Relaxed point defects in MgZnSeS (P3m1)

Each is one defect in a periodic cell, named by the atoms that it adds and removes. Nearby atoms may have rearranged, and its site needn't be the most stable one. Unless it was free, the lattice is the bulk crystal's, which may come from another functional.

Zn in place of one S atom (Mg12S11Se12Zn13, charge +4), relaxed in r2SCAN:
48
Lattice="8.0324 0 -6.5272 -4.0162 6.9562 -6.5272 4.0162 6.9562 6.5272" pbc="T T T"
Se 6.099 3.442 -9.101
Se 0.021 6.92 -9.062
Zn 4.026 9.284 -9.149
Se 4.037 6.899 -9.047
Se 6.081 10.483 -9.03
Mg 5.473 3.754 -6.619
Mg 0.038 6.903 -6.503
Mg 8.044 7.008 -6.505
Mg 4.026 6.959 -6.415
Mg 2.011 10.408 -6.407
Mg 6.009 10.436 -6.402
S 4.017 9.267 -5.751
S 3.918 2.276 -5.689
S -1.943 5.729 -5.697
S 2.031 5.747 -5.746
S 6.077 5.817 -5.723
S -0.007 9.204 -5.723
S 8.058 9.311 -5.749
S 5.963 12.783 -5.717
Zn 1.97 5.931 -3.463
Zn 7.969 9.182 -3.465
Zn 4.111 2.202 -3.378
Zn 6.027 5.798 -3.399
Zn 9.898 5.786 -3.377
Zn -1.939 5.936 -3.386
Zn 0.003 9.286 -3.4
Zn 4.031 9.277 -3.408
Zn 6.032 12.758 -3.394
Se 1.947 3.453 -2.587
Se 4.006 6.926 -2.634
Se 6.073 10.439 -2.634
Se 1.996 10.467 -2.643
Se 5.968 3.502 -2.511
Se 0.024 7.001 -2.538
Se 7.993 6.961 -2.536
Zn 0.029 2.339 -1.61
Mg 2.549 3.814 -0.108
Mg 4.03 6.916 -0.095
Mg 1.96 10.432 -0.105
Mg 6.042 10.463 -0.091
Mg 0.012 13.286 -0.103
Mg 7.965 6.933 0.022
S 4.008 9.271 0.389
S 5.966 5.79 0.779
S 2.02 5.888 0.838
Zn 3.974 9.27 2.531
Zn 6.147 5.782 3.063
Se 4.022 7.047 3.948

Zn in place of one S atom (Mg12S11Se12Zn13, charge -2), relaxed in r2SCAN:
48
Lattice="8.0324 0 -6.5272 -4.0162 6.9562 -6.5272 4.0162 6.9562 6.5272" pbc="T T T"
Se 4.046 7.174 -9.281
Se 5.958 3.571 -9.103
Se 0.069 6.982 -9.139
Se 6.147 10.478 -9.038
Mg 3.971 7.023 -6.71
Mg 0.017 6.988 -6.541
Mg 6.05 10.366 -6.501
Mg 5.624 3.541 -6.419
Zn 7.505 1.99 -6.118
S -1.833 5.595 -5.823
S 2.027 5.818 -5.787
S 5.913 5.895 -5.777
S 8.027 9.138 -5.776
S 4.008 9.275 -5.784
S 6.201 12.653 -5.797
S 3.641 2.363 -5.676
S 0.131 9.281 -5.75
Zn 8.131 2.989 -4.039
Zn -2.086 5.849 -3.502
Zn 4.044 9.267 -3.454
Zn 6.157 12.821 -3.471
Zn 3.938 2.399 -3.357
Zn 1.998 5.775 -3.416
Zn 5.994 5.848 -3.418
Zn 0.049 9.286 -3.418
Zn 8.068 9.274 -3.432
Se 5.978 3.549 -2.597
Se -0.016 6.953 -2.608
Se 3.992 6.987 -2.551
Se 8.093 6.953 -2.617
Se 2.069 10.47 -2.625
Se 6.033 10.467 -2.618
Se 1.919 3.496 -2.463
Mg 0.285 13.703 -0.261
Mg 6.08 3.557 -0.049
Mg 0.015 6.798 -0.012
Mg 8.412 7.161 -0.018
Mg 1.97 10.283 -0.049
Mg 5.781 10.48 -0.039
Mg 4.082 6.851 0.071
Mg 1.852 3.075 0.264
S 6.259 5.868 0.639
S 2.04 5.63 0.68
S 3.921 9.179 0.796
Zn 2.048 5.75 3.007
Zn 6.153 5.823 2.953
Zn 3.962 9.296 3.177
Se 4.089 6.887 3.7

Zn in place of one S atom (Mg12S11Se12Zn13, charge -4), relaxed in r2SCAN:
48
Lattice="8.0324 0 -6.5272 -4.0162 6.9562 -6.5272 4.0162 6.9562 6.5272" pbc="T T T"
Se 5.885 3.558 -9.256
Se 0.06 7.013 -9.254
Se 4.035 6.978 -9.118
Se 6.027 10.409 -9.141
Mg -0.079 7.038 -6.67
Mg 5.87 3.741 -6.62
Mg 3.9 6.963 -6.576
Mg 5.941 10.25 -6.599
Zn 7.552 2.061 -6.046
S -1.885 5.634 -5.873
S 1.892 5.831 -5.85
S 7.982 9.137 -5.887
S 3.82 2.542 -5.837
S -0.03 9.306 -5.811
S 3.883 9.251 -5.798
S 6.125 12.471 -5.793
S 5.922 6.002 -5.695
Zn 8.135 2.339 -3.871
Zn 4.078 2.472 -3.537
Zn -2.049 5.823 -3.547
Zn 2.026 5.758 -3.495
Zn -0.006 9.296 -3.481
Zn 3.978 9.26 -3.457
Zn 8.011 9.25 -3.535
Zn 6.109 12.747 -3.495
Zn 6.08 5.824 -3.331
Se -0.004 6.951 -2.655
Se 2.004 10.454 -2.654
Se 2.126 3.547 -2.604
Se 6.104 3.504 -2.6
Se 4.007 6.97 -2.604
Se 5.98 10.411 -2.64
Se 8.143 7.002 -2.538
Zn -0.028 2.316 -1.784
Mg 5.949 3.578 -0.052
Mg 0.002 6.792 -0.059
Mg 9.277 7.678 -0.101
Mg 2.004 10.273 -0.052
Mg 0.134 13.686 -0.141
Mg 4.073 6.916 0.038
Mg 5.764 10.42 -0.023
Mg 1.707 3.287 0.103
S 6.157 5.849 0.6
S 2.025 5.71 0.686
S 3.916 9.176 0.723
Zn 6.086 5.821 2.873
Zn 2.03 5.78 3.014
Se 4.077 6.824 3.768

Zn in place of one S atom (Mg12S11Se12Zn13, charge +1, atomic moments summing to 0.4 μB), relaxed in r2SCAN:
48
Lattice="8.0324 0 -6.5272 -4.0162 6.9562 -6.5272 4.0162 6.9562 6.5272" pbc="T T T"
Se 4.033 7.062 -9.198
Se 6.047 3.502 -9.129
Se 0.015 6.957 -9.129
Se 6.071 10.509 -9.008
Mg 5.914 3.573 -6.581
Mg 4.03 6.985 -6.565
Mg 0.024 6.908 -6.544
Mg 1.945 10.43 -6.378
Mg 6.043 10.454 -6.417
S 4.059 2.292 -5.768
S -1.954 5.711 -5.789
S 2.051 5.783 -5.818
S 6.024 5.813 -5.754
S 4.004 9.288 -5.774
S 8.061 9.258 -5.771
S 6.079 12.809 -5.796
S -0.072 9.21 -5.724
Zn 8.061 1.984 -5.311
Zn -1.989 5.832 -3.455
Zn 2.029 5.839 -3.485
Zn 6.051 12.797 -3.457
Zn 3.993 2.294 -3.435
Zn 5.997 5.853 -3.407
Zn -0.029 9.264 -3.387
Zn 4.012 9.304 -3.428
Zn 8.045 9.296 -3.438
Zn 7.921 2.616 -2.974
Se 1.968 3.488 -2.692
Se 0.013 6.95 -2.602
Se 3.992 7 -2.597
Se 8.036 6.971 -2.629
Se 1.988 10.464 -2.642
Se 6.039 10.473 -2.626
Se 5.824 3.592 -2.429
Mg 0.103 13.639 -0.284
Mg 2.102 3.445 -0.175
Mg 8.062 6.941 -0.051
Mg 2.036 10.37 -0.058
Mg 0.002 6.948 -0.016
Mg 4 6.9 -0.008
Mg 6.05 10.411 -0.03
S 1.969 5.695 0.703
S 6.052 5.816 0.73
S 4.037 9.234 0.684
Zn 1.97 5.788 3.033
Zn 6.058 5.823 3.045
Zn 3.997 9.296 3.001
Se 4.001 6.961 3.758

Zn in place of one S atom (Mg12S11Se12Zn13, charge +3, atomic moments summing to 0.4 μB), relaxed in r2SCAN:
48
Lattice="8.0324 0 -6.5272 -4.0162 6.9562 -6.5272 4.0162 6.9562 6.5272" pbc="T T T"
Zn 4.028 9.29 -9.184
Se 6.088 3.448 -9.139
Se 0.015 6.932 -9.075
Se 4.036 6.906 -9.079
Se 6.082 10.484 -9.07
Mg 5.733 3.624 -6.565
Mg 0.03 6.916 -6.506
Mg 8.038 6.997 -6.508
Mg 4.018 6.936 -6.449
Mg 1.991 10.43 -6.445
Mg 6.032 10.445 -6.441
S 2.017 5.751 -5.754
S 4.015 9.27 -5.786
S 8.057 9.3 -5.756
S 3.973 2.288 -5.725
S -1.975 5.769 -5.727
S 6.064 5.805 -5.738
S -0.012 9.222 -5.736
S 5.983 12.782 -5.734
Zn 1.976 5.877 -3.455
Zn 7.992 9.215 -3.455
Zn 4.06 2.223 -3.407
Zn 6.023 5.812 -3.409
Zn 9.944 5.818 -3.4
Zn -1.941 5.885 -3.408
Zn 0.022 9.271 -3.408
Zn 4.033 9.281 -3.434
Zn 6.021 12.755 -3.406
Se 1.947 3.444 -2.616
Se 4 6.939 -2.637
Se 8.004 6.963 -2.552
Se 6.059 10.437 -2.635
Se 2.008 10.46 -2.639
Se 5.965 3.498 -2.548
Se 0.019 6.981 -2.55
Zn 0.015 2.331 -1.36
Mg 4.011 6.91 -0.08
Mg 1.97 10.448 -0.084
Mg 6.055 10.447 -0.08
Mg 2.292 3.651 -0.041
Mg 7.982 6.937 0.015
Mg 0.004 13.58 -0.043
S 4.011 9.267 0.49
S 2.002 5.838 0.806
S 5.982 5.8 0.77
Zn 4.004 9.276 2.672
Zn 6.115 5.791 3.069
Se 4.024 7.031 3.914

Zn in place of one S atom (Mg12S11Se12Zn13, charge -1, atomic moments summing to 0.3 μB), relaxed in r2SCAN:
48
Lattice="8.0324 0 -6.5272 -4.0162 6.9562 -6.5272 4.0162 6.9562 6.5272" pbc="T T T"
Se 4.04 7.177 -9.308
Se 6.002 3.544 -9.139
Se 0.036 6.984 -9.129
Se 6.273 10.588 -8.98
Mg 3.956 6.957 -6.718
Mg 7.996 6.878 -6.579
Mg 5.801 3.483 -6.531
Mg -0.047 6.947 -6.533
Mg 6.001 10.319 -6.46
Zn 7.764 1.949 -5.92
S -1.999 5.671 -5.845
S 1.991 5.797 -5.783
S 5.932 5.829 -5.822
S 3.97 9.21 -5.795
S 8.037 9.186 -5.773
S 0.071 9.265 -5.773
S 5.972 12.613 -5.77
S 3.821 2.315 -5.73
Zn 8.355 2.984 -3.856
Zn -2.088 5.846 -3.51
Zn 5.978 5.813 -3.465
Zn 4.06 9.264 -3.463
Zn 4.001 2.381 -3.39
Zn 2.009 5.787 -3.416
Zn 0.083 9.289 -3.441
Zn 8.072 9.271 -3.434
Zn 6.111 12.832 -3.449
Se 6.079 3.512 -2.661
Se -0.021 6.961 -2.641
Se 4.009 6.977 -2.575
Se 8.041 6.951 -2.621
Se 2.091 10.442 -2.613
Se 6.056 10.467 -2.629
Se 1.988 3.502 -2.447
Mg -0.043 13.557 -0.286
Mg 6.051 3.485 -0.095
Mg 4.05 6.93 0.029
Mg 8.113 6.988 -0.024
Mg 2.007 10.329 -0.027
Mg 5.917 10.455 -0.044
Mg 1.939 3.367 0.294
S 2.006 5.788 0.702
S 6.094 5.781 0.682
S 3.997 9.246 0.785
Zn 6.118 5.785 3.011
Zn 2.037 5.854 3.026
Zn 4.03 9.342 3.149
Se 4.09 6.954 3.722

Zn in place of one S atom (Mg12S11Se12Zn13, charge -3, atomic moments summing to 0.4 μB), relaxed in r2SCAN:
48
Lattice="8.0324 0 -6.5272 -4.0162 6.9562 -6.5272 4.0162 6.9562 6.5272" pbc="T T T"
Se 5.951 3.566 -9.252
Se 0.062 7.008 -9.237
Se 6.039 10.423 -9.151
Se 4.05 6.983 -9.126
Mg 5.777 3.683 -6.672
Mg -0.042 7.02 -6.657
Mg 3.945 6.932 -6.57
Mg 5.933 10.236 -6.609
Zn 7.561 2.023 -6.044
S -1.943 5.715 -5.884
S 7.992 9.187 -5.854
S 3.815 2.506 -5.808
S 1.918 5.812 -5.849
S 3.898 9.22 -5.793
S -0.04 9.298 -5.816
S 6.062 12.451 -5.767
S 5.985 5.917 -5.727
Zn 8.102 2.361 -3.82
Zn 4.087 2.451 -3.504
Zn -2.032 5.84 -3.549
Zn 2.029 5.775 -3.498
Zn 0.007 9.301 -3.485
Zn 3.988 9.263 -3.452
Zn 8.033 9.275 -3.505
Zn 6.11 12.744 -3.463
Zn 6.078 5.823 -3.343
Se 0.003 6.961 -2.657
Se 2.011 10.474 -2.66
Se 6.11 3.505 -2.6
Se 2.135 3.556 -2.608
Se 4.019 6.967 -2.613
Se 5.997 10.411 -2.63
Se 8.134 7.014 -2.548
Zn -0.004 2.31 -1.832
Mg 0.001 13.57 -0.201
Mg 0.025 6.866 -0.059
Mg 9.159 7.597 -0.091
Mg 2.009 10.327 -0.054
Mg 5.966 3.566 -0.037
Mg 4.072 6.939 0.031
Mg 5.77 10.41 -0.026
Mg 1.762 3.339 0.068
S 6.151 5.853 0.601
S 2.017 5.73 0.695
S 3.904 9.203 0.727
Zn 6.098 5.83 2.872
Zn 2.016 5.795 3.022
Se 4.079 6.859 3.764

Zn in place of one Se atom (Mg12S12Se11Zn13, charge +4), relaxed in r2SCAN:
48
Lattice="8.0324 0 -6.5272 -4.0162 6.9562 -6.5272 4.0162 6.9562 6.5272" pbc="T T T"
Se -0.085 7.104 -9.191
Se 6.029 3.511 -9.062
Se 6.128 10.513 -9.11
Zn 4.018 3.803 -7.838
Mg 0.001 7.035 -6.605
Mg 6.002 10.505 -6.558
Mg -3.974 6.89 -6.468
Mg 6.302 3.421 -6.322
S 3.999 2.463 -5.912
S 1.974 5.805 -5.859
S 6.034 5.765 -5.857
S 7.971 9.309 -5.866
S -1.939 5.773 -5.786
S 0.053 9.318 -5.844
S 4.021 9.385 -5.758
S 5.984 12.825 -5.796
S 8.219 2.221 -5.696
Mg 4.019 7.013 -5.588
Zn -1.483 5.613 -3.604
Zn 8.044 9.193 -3.636
Zn 0.037 9.366 -3.551
Zn 5.51 12.621 -3.622
Zn 4.024 2.458 -3.461
Zn 8.13 2.877 -3.537
Zn 1.925 5.84 -3.495
Zn 6.109 5.838 -3.493
Zn 3.816 9.305 -3.461
Se 4.02 6.979 -2.751
Se 1.976 3.533 -2.677
Se 8.061 7.003 -2.656
Se 6.038 3.538 -2.636
Se 0.036 7.087 -2.602
Se 1.987 10.545 -2.61
Se 6.017 10.524 -2.537
Mg 2.08 3.493 -0.068
Mg 3.955 6.9 -0.094
Mg 7.994 7.004 -0.091
Mg 1.943 10.439 -0.053
Mg 6.037 3.563 -0.017
Mg 0.003 6.978 -0.025
Mg 5.716 10.42 0.223
S 1.971 5.778 0.709
S 6.004 5.884 0.698
S 3.823 9.165 0.802
Zn 2.045 5.846 3.023
Zn 5.961 5.872 3.016
Zn 4.189 9.079 3.067
Se 3.997 6.924 4.013

Zn in place of one Se atom (Mg12S12Se11Zn13, charge -2), relaxed in r2SCAN:
48
Lattice="8.0324 0 -6.5272 -4.0162 6.9562 -6.5272 4.0162 6.9562 6.5272" pbc="T T T"
Mg 4.077 6.968 -12.813
Zn 4.122 9.284 -9.585
Zn 4.139 6.982 -9.473
Zn 2.208 5.695 -9.267
Se 6.062 3.473 -9.169
Se -0.027 6.966 -9.17
Se 6.153 10.594 -9.038
Mg 3.756 7.015 -6.904
Mg 6.044 3.522 -6.574
Mg 7.955 6.946 -6.601
Mg 0.04 6.978 -6.617
Mg 6.049 10.528 -6.438
S -1.881 5.671 -6.08
S 5.867 5.889 -5.913
S 4.038 2.329 -5.792
S 8.032 9.241 -5.76
S -0.017 9.284 -5.784
S 3.987 9.279 -5.846
S 8.011 2.399 -5.708
S 1.972 5.768 -5.747
S 6.075 12.781 -5.543
Zn -2.113 5.78 -3.749
Zn 5.96 5.868 -3.558
Zn 3.952 9.225 -3.522
Zn 4.08 2.331 -3.441
Zn 1.987 5.782 -3.414
Zn -0.032 9.236 -3.423
Zn 8.083 9.247 -3.394
Se -0.027 6.91 -2.651
Se 1.997 10.406 -2.663
Se 2.036 3.463 -2.593
Se 5.994 3.616 -2.615
Se 8.013 6.921 -2.579
Se 3.975 6.953 -2.607
Se 5.96 10.207 -2.557
Mg 2.026 10.307 -0.087
Mg 1.961 3.473 0.007
Mg 5.998 3.523 -0.033
Mg 4.016 6.928 -0.026
Mg 6.011 10.398 0.01
Mg 8.123 6.924 0.078
S 1.97 5.821 0.744
S 6.024 5.82 0.78
S 4.022 9.213 0.783
Zn 5.974 5.828 3.149
Zn 2.041 5.882 3.1
Zn 4.031 9.242 3.148
Se 4.008 6.981 4.048

Zn in place of one Se atom (Mg12S12Se11Zn13, charge -4), loosely relaxed in r2SCAN:
48
Lattice="8.0324 0 -6.5272 -4.0162 6.9562 -6.5272 4.0162 6.9562 6.5272" pbc="T T T"
Zn 2.287 6.328 -10.16
Zn 5.772 6.498 -10.131
Se 6.084 3.451 -9.266
Se -0.041 6.987 -9.22
Zn 3.956 7.93 -9.154
Se 5.959 10.385 -9.168
Zn 4.055 5.529 -8.712
Mg 2.114 3.623 -6.655
Mg 5.992 3.567 -6.687
Mg 0.059 7.003 -6.649
Mg 4.022 6.98 -6.587
Mg 2.001 10.394 -6.57
Mg 5.964 10.382 -6.619
Mg 7.999 0.05 -6.501
Mg 8.006 6.961 -6.509
S -1.947 5.86 -5.969
S 5.951 12.72 -5.975
S 7.928 2.355 -5.905
S 4.013 2.355 -5.792
S 8.026 9.295 -5.792
S 1.963 5.85 -5.667
S 6.054 5.819 -5.655
S -0.018 9.286 -5.744
S 3.98 9.282 -5.672
Zn 4.074 2.393 -3.417
Zn 2.008 5.787 -3.362
Zn 4.003 9.191 -3.359
Zn 8.025 9.303 -3.413
Zn 6.07 5.662 -3.34
Zn -0.039 9.293 -3.347
Se 6.11 3.378 -2.569
Se 2.03 3.469 -2.562
Se 8.04 6.97 -2.597
Se 5.962 10.366 -2.649
Se 4.043 6.871 -2.536
Se 0.079 6.973 -2.541
Se 2.005 10.419 -2.548
Mg 4.01 6.964 0.026
Mg 7.995 6.99 -0.026
Mg 1.92 3.441 0.055
Mg 2.038 10.466 0.056
S 4.106 9.306 0.696
S 2.002 5.806 0.77
S 6.008 5.774 0.753
Zn 6.022 5.779 3.125
Zn 4.051 9.233 3.074
Zn 2.013 5.72 3.16
Se 4.016 6.923 3.9

Zn in place of one Se atom (Mg12S12Se11Zn13, charge +3, atomic moments summing to 0.6 μB), loosely relaxed in r2SCAN:
48
Lattice="8.0324 0 -6.5272 -4.0162 6.9562 -6.5272 4.0162 6.9562 6.5272" pbc="T T T"
Se 5.972 3.462 -9.084
Se -0.058 6.992 -9.148
Se 6.108 10.467 -9.144
Zn 4.063 5.203 -8.038
Mg 0.021 6.958 -6.574
Mg 6.045 10.452 -6.579
Mg 6.103 3.36 -6.468
Mg -3.991 6.926 -6.496
Mg 8.015 6.938 -6.534
S 4.016 2.322 -5.851
S 5.97 5.73 -5.871
S 8.118 2.28 -5.753
S -1.975 5.771 -5.785
S 2.034 5.76 -5.843
S 0.027 9.259 -5.842
S 7.996 9.257 -5.818
S 6.011 12.77 -5.808
S 4.034 9.416 -5.727
Mg 4.013 7.066 -5.467
Zn 8.076 2.875 -3.575
Zn -1.543 5.567 -3.592
Zn 5.552 12.542 -3.628
Zn 4.013 2.318 -3.534
Zn 6.071 5.76 -3.456
Zn 8.025 9.212 -3.535
Zn 0.034 9.296 -3.546
Zn 1.965 5.756 -3.443
Zn 3.961 9.425 -3.395
Se 2.01 3.464 -2.657
Se 8.036 6.941 -2.662
Se 4.026 7.007 -2.739
Se 5.994 3.467 -2.612
Se 0.035 7.009 -2.601
Se 1.967 10.503 -2.606
Se 6.12 10.485 -2.517
Mg 2.058 3.471 -0.067
Mg 3.973 6.936 -0.056
Mg 8 6.953 -0.076
Mg 6.016 3.517 -0.005
Mg 1.959 10.413 -0.038
Mg 5.935 10.348 0.128
S 1.987 5.772 0.702
S 5.991 5.836 0.702
S 3.92 9.227 0.762
Zn 2.043 5.833 3.028
Zn 5.95 5.844 3.026
Zn 4.065 9.196 3.077
Se 3.992 6.958 3.975

Zn in place of one Se atom (Mg12S12Se11Zn13, charge -1, atomic moments summing to 0.5 μB), relaxed in r2SCAN:
48
Lattice="8.0324 0 -6.5272 -4.0162 6.9562 -6.5272 4.0162 6.9562 6.5272" pbc="T T T"
Mg 4.016 6.982 -12.963
Zn 4.057 7.008 -9.438
Se 6.036 3.536 -9.179
Zn 2.067 5.785 -9.156
Se -0.101 6.982 -9.11
Se 6.086 10.528 -9.063
Mg 3.778 6.839 -6.743
Mg 6.005 3.533 -6.603
Mg -0.029 6.988 -6.552
Mg 7.973 6.958 -6.547
Mg 6.03 10.516 -6.428
S 8.038 2.423 -5.888
S -1.974 5.745 -5.911
S 5.906 5.855 -5.86
S 4.001 9.19 -5.873
S 4.04 2.314 -5.796
S 0.009 9.301 -5.771
S 8.022 9.262 -5.757
S 1.891 5.712 -5.728
S 6.109 12.786 -5.505
Zn -1.971 5.92 -3.573
Zn 4.087 2.326 -3.454
Zn 8.194 2.34 -3.52
Zn 6.02 5.811 -3.497
Zn 3.974 9.206 -3.527
Zn 2.008 5.778 -3.403
Zn -0.008 9.304 -3.418
Zn 8.061 9.279 -3.405
Se 6.082 3.503 -2.66
Se 2.047 3.459 -2.622
Se 4.017 6.924 -2.607
Se 0.045 6.98 -2.597
Se 8.026 6.95 -2.558
Se 5.957 10.278 -2.56
Se 2.028 10.42 -2.627
Mg 2.037 3.51 -0.05
Mg 6.042 3.474 -0.067
Mg 4.021 6.921 -0.016
Mg 5.988 10.342 0.017
Mg 2.01 10.376 -0.031
Mg 8.142 6.909 0.095
S 1.979 5.815 0.75
S 6.044 5.782 0.744
S 3.988 9.208 0.789
Zn 2.002 5.842 3.098
Zn 5.972 5.794 3.092
Zn 4.007 9.265 3.141
Se 3.994 6.963 3.979

Zn in place of one Se atom (Mg12S12Se11Zn13, charge -3, atomic moments summing to 0.4 μB), relaxed in r2SCAN:
48
Lattice="8.0324 0 -6.5272 -4.0162 6.9562 -6.5272 4.0162 6.9562 6.5272" pbc="T T T"
Mg 4.077 7.007 -11.932
Zn 2.182 5.811 -9.557
Se 6.06 3.433 -9.219
Se -0.061 6.975 -9.188
Zn 4.126 7.039 -9.249
Se 6.062 10.52 -9.156
Mg 3.895 6.931 -6.763
Mg 5.994 3.549 -6.654
Mg 7.968 6.935 -6.585
Mg 0.024 6.956 -6.631
Mg 6.007 10.462 -6.569
S -1.908 5.721 -5.983
S 8.004 2.481 -5.918
S 4.031 2.327 -5.813
S 5.948 5.836 -5.789
S 4 9.249 -5.794
S -0.005 9.272 -5.803
S 8.011 9.25 -5.8
S 1.975 5.768 -5.745
S 5.994 12.698 -5.677
Zn -2.128 5.808 -3.561
Zn 4.079 2.333 -3.454
Zn 8.038 2.267 -3.457
Zn 6.01 5.844 -3.458
Zn 3.984 9.258 -3.474
Zn 2.003 5.792 -3.422
Zn -0.031 9.244 -3.432
Zn 8.043 9.272 -3.431
Se 2.038 3.465 -2.642
Se 6.005 3.577 -2.613
Se 0.02 6.924 -2.623
Se 8.047 6.95 -2.595
Se 3.994 6.959 -2.597
Se 5.979 10.296 -2.566
Se 1.993 10.418 -2.647
Mg 2.012 3.501 -0.058
Mg 2.006 10.382 -0.059
Mg 6.035 3.469 -0.043
Mg 4.023 6.938 -0.023
Mg 8.101 6.927 0.025
Mg 6.007 10.415 -0.005
S 1.993 5.825 0.724
S 6.024 5.791 0.74
S 4.013 9.231 0.751
Zn 5.945 5.841 3.12
Zn 2.093 5.861 3.097
Zn 4.029 9.169 3.132
Se 4.014 6.948 4.041

One interstitial Mg atom (Mg25S24Se24Zn24, charge +2), relaxed in r2SCAN:
97
Lattice="0 0 13.0543 12.0486 6.9562 0 0 13.9125 0" pbc="T T T"
Mg 6.011 3.47 0.019
Mg 7.999 6.935 0.003
Mg 4.012 6.989 0.002
Mg 2.007 10.442 0.022
Mg 6.053 10.416 0.003
Mg 10.044 10.426 0.023
Mg 8.06 13.894 0.002
Mg 12.046 13.947 0.004
Mg 10.007 17.372 0.003
S 0.095 2.259 0.837
S 3.917 2.263 0.839
S 2.004 5.828 0.77
S 5.99 5.781 0.779
S 10.009 5.778 0.772
S 4.018 9.305 0.781
S 8.054 9.251 0.781
S 6.051 12.736 0.769
S 10.068 12.738 0.78
S 2.006 12.865 0.837
S 8.002 16.211 0.779
S 12.042 16.263 0.782
Mg 2.004 1.157 2.15
Zn 2 5.817 3.096
Zn 6.034 5.845 3.107
Zn 10.008 5.779 3.099
Zn 4.045 9.228 3.108
Zn 7.966 9.259 3.108
Zn 6.043 12.738 3.095
Zn 10.014 12.801 3.108
Zn 8.082 16.219 3.107
Zn 12.006 16.186 3.11
Zn 4.223 2.44 3.252
Zn 11.84 9.387 3.259
Zn 2.007 12.516 3.26
Se 2.007 3.432 3.919
Se 0.03 13.928 3.918
Se 3.978 13.934 3.918
Se 6.145 3.548 4.011
Se 4.012 6.927 3.964
Se 8.045 6.966 3.964
Se 2.004 10.294 4.009
Se 5.994 10.443 3.964
Se 9.915 10.497 4.008
Se 8.008 13.925 3.965
Se 12.041 13.883 3.964
Se 10.057 17.398 3.966
Mg 2.005 3.473 6.572
Mg 4.02 6.949 6.565
Mg 8.028 6.956 6.564
Mg 2.009 10.403 6.611
Mg 6.019 10.425 6.563
Mg 10.015 10.442 6.609
Mg 0 13.907 6.574
Mg 4.015 13.909 6.57
Mg 8.033 13.913 6.566
Mg 12.04 13.907 6.566
Mg 6.044 17.398 6.611
Mg 10.043 17.381 6.567
S 2.005 5.79 7.285
S 6.025 5.8 7.319
S 4.022 9.262 7.32
S 8.02 9.268 7.319
S 12.04 9.272 7.277
S 2.009 12.742 7.277
S 6.021 12.749 7.285
S 10.035 12.756 7.32
S 4.018 16.23 7.279
S 8.039 16.226 7.319
S 12.042 16.219 7.32
S 10.039 19.705 7.284
Zn 2.001 5.814 9.626
Zn 10.01 5.779 9.624
Zn 12.028 9.277 9.619
Zn 2.008 12.729 9.618
Zn 6.04 12.735 9.625
Zn 4.032 16.239 9.619
Zn 6.015 5.797 9.651
Zn 4.024 9.271 9.652
Zn 8.028 9.263 9.652
Zn 10.043 12.755 9.652
Zn 8.033 16.218 9.651
Zn 12.04 16.23 9.652
Se 2.005 3.473 10.423
Se 4.015 13.909 10.423
Se 12.043 20.86 10.419
Se 8.027 6.946 10.481
Se 0.004 6.956 10.48
Se 4.007 6.954 10.479
Se 2.009 10.44 10.495
Se 6.03 10.432 10.48
Se 10.048 10.424 10.496
Se 8.029 13.9 10.479
Se 6.016 17.381 10.495
Se 10.032 17.389 10.48
Mg 2.003 3.584 12.956
Mg 11.954 6.9 12.954
Mg 4.107 13.858 12.956

Se in place of one Zn atom (Mg24S24Se25Zn23, charge +2), relaxed in r2SCAN:
96
Lattice="0 0 13.0543 12.0486 6.9562 0 0 13.9125 0" pbc="T T T"
S 0.003 2.322 0.632
S 1.998 5.81 0.735
S 6.014 5.791 0.736
S 10.027 5.8 0.737
S -0.001 9.283 0.741
S 8.026 9.259 0.737
S 6.031 12.75 0.738
S 2.021 12.754 0.737
S 10.048 12.762 0.736
S 4.022 16.215 0.735
S 4.015 9.275 0.755
S 8.032 16.229 0.757
Zn 9.933 5.741 3.039
Zn 1.999 5.931 3.036
Zn 7.916 9.204 3.038
Zn 2.129 12.697 3.037
Zn 10.054 12.891 3.037
Zn 4.13 16.158 3.036
Zn 6.007 5.786 3.054
Zn 0.001 9.301 3.061
Zn 4.018 9.276 3.076
Se 12.037 9.277 3.119
Zn 6.046 12.744 3.057
Zn 8.031 16.233 3.078
Se 2.091 3.524 3.948
Se 6.017 3.483 3.936
Se 4.017 6.95 3.933
Se 8.016 6.945 3.935
Se 0.005 6.983 3.937
Se 2.007 10.442 3.938
Se 6.024 10.44 3.936
Se 4.041 13.903 3.935
Se 8.037 13.908 3.937
Se 10.044 17.391 3.934
Se 9.949 10.495 3.951
Se 0.01 13.807 3.953
Mg 8.016 6.945 6.549
Mg 4.018 6.961 6.543
Mg 2.01 10.429 6.546
Mg 6.016 10.434 6.543
Mg 4.03 13.903 6.549
Mg 8.028 13.917 6.546
Mg 12.047 13.929 6.549
Mg 6.03 17.389 6.544
Mg 10.036 17.383 6.543
Mg 2.023 3.487 6.643
Mg 10.022 10.443 6.643
Mg 0 13.892 6.642
S 2.004 5.81 7.276
S 6.014 5.79 7.278
S 10.027 5.791 7.276
S 4.015 9.274 7.278
S 8.019 9.265 7.276
S 12.047 9.274 7.255
S 2.02 12.749 7.28
S 6.031 12.748 7.279
S 10.043 12.765 7.28
S 4.026 16.221 7.278
S 8.031 16.23 7.28
S 12.047 16.239 7.278
Zn 0.001 2.317 9.615
Zn 2.007 5.818 9.623
Zn 6.017 5.789 9.618
Zn 0 9.286 9.618
Zn 4.02 9.276 9.618
Zn 8.011 9.273 9.623
Zn 2.026 12.742 9.626
Zn 6.034 12.747 9.618
Zn 10.043 12.772 9.626
Zn 4.037 16.231 9.625
Zn 8.033 16.232 9.62
Zn 10.026 19.699 9.623
Se 0.001 -0.001 10.432
Se 2.009 3.481 10.432
Se 0.001 6.966 10.442
Se 8.026 6.956 10.44
Se 10.042 10.433 10.431
Se 4.026 13.913 10.438
Se 4.018 6.958 10.453
Se 2.012 10.432 10.454
Se 6.023 10.435 10.458
Se 8.035 13.914 10.454
Se 6.029 17.39 10.458
Se 10.041 17.391 10.457
Mg 2.091 3.526 12.993
Mg 8.01 6.942 13.006
Mg 4.022 6.969 13.028
Mg 2.013 10.421 13.029
Mg 6.01 10.434 13.032
Mg 9.96 10.478 12.992
Mg 0 13.823 12.994
Mg 4.036 13.898 13.006
Mg 8.026 13.923 13.029
Mg 12.046 13.936 13.011
Mg 6.038 17.387 13.033
Mg 10.034 17.378 13.033
